Relaxed surfaces of SbZn3I3 (R3m)

Miller indices refer to the conventional cell with roughly a = 8.7 Å, c = 10.7 Å. A slab's termination, or an adsorbate's site, needn't be the most stable one. Unless it was free, the lattice is the bulk crystal's, which may come from another functional.

A (11-20) slab (12 I, 4 Sb and 12 Zn atoms), relaxed in r2SCAN+rVV10:
28
Lattice="6.1243 0 0 -0.1382 8.611 0 0 0 31.6407" pbc="T T F"
I 2.727 1.795 7.142
Zn 4.536 3.169 8.186
Sb 0.14 4.704 9.101
I 6.025 0.059 9.377
Zn 1.184 2.379 9.433
Zn 4.778 4.383 11.168
I 3.063 2.247 11.494
I 2.948 6.494 11.477
Zn 4.695 8.602 11.778
I 6.026 4.399 13.622
Zn 1.174 6.794 13.641
Sb 0.302 0.503 13.683
Zn 4.626 8.562 15.499
I 3.026 2.171 15.841
I 2.957 6.476 15.8
Zn 4.696 4.257 16.141
I 6.095 0.093 18.018
Zn 1.243 2.489 18
Sb 0.233 4.808 17.958
Zn 4.764 4.296 19.863
I 2.994 6.553 20.146
I 3.017 2.189 20.164
Zn 4.848 0.078 20.473
Zn 1.115 6.685 22.208
I 5.956 4.365 22.264
Sb 0.209 0.398 22.54
Zn 4.467 7.474 23.455
I 2.658 6.1 24.498

A (11-20) slab (18 I, 6 Sb and 18 Zn atoms), relaxed in r2SCAN+rVV10 with the first 12 atoms held:
42
Lattice="6.1243 0 0 -0.1382 8.611 0 0 0 40.3505" pbc="T T F"
Zn 4.673 4.183 16.153
Zn 1.172 2.359 17.998
Sb 0.207 4.703 17.998
I 5.917 8.571 17.998
Zn 4.673 4.183 19.842
I 3.001 2.084 20.146
I 2.931 6.389 20.205
Zn 4.604 8.488 20.508
Sb 0.276 0.397 22.353
I 5.986 4.266 22.353
Zn 1.103 6.665 22.353
Zn 4.604 8.488 24.197
I 2.691 1.699 7.159
Zn 4.51 3.058 8.207
Sb 0.1 4.614 9.115
Zn 1.151 2.293 9.447
I 5.844 8.582 9.379
Zn 4.731 4.297 11.178
I 3.022 2.16 11.51
I 2.907 6.404 11.489
Zn 4.662 8.506 11.78
I 5.989 4.323 13.642
Sb 0.259 0.424 13.686
Zn 1.145 6.722 13.657
Zn 4.594 8.48 15.512
I 2.924 6.388 15.814
I 2.995 2.091 15.854
I 2.993 2.083 24.536
I 2.926 6.397 24.496
Zn 4.663 4.175 24.839
I 6.058 0.017 26.709
Zn 1.214 2.417 26.693
Sb 0.19 4.729 26.664
Zn 4.731 4.201 28.571
I 2.953 6.465 28.841
I 2.976 2.098 28.862
Zn 4.662 8.602 29.172
Zn 1.082 6.598 30.904
I 5.913 4.276 30.971
Sb 0.169 0.309 31.236
Zn 4.441 7.364 32.143
I 2.621 6.005 33.191
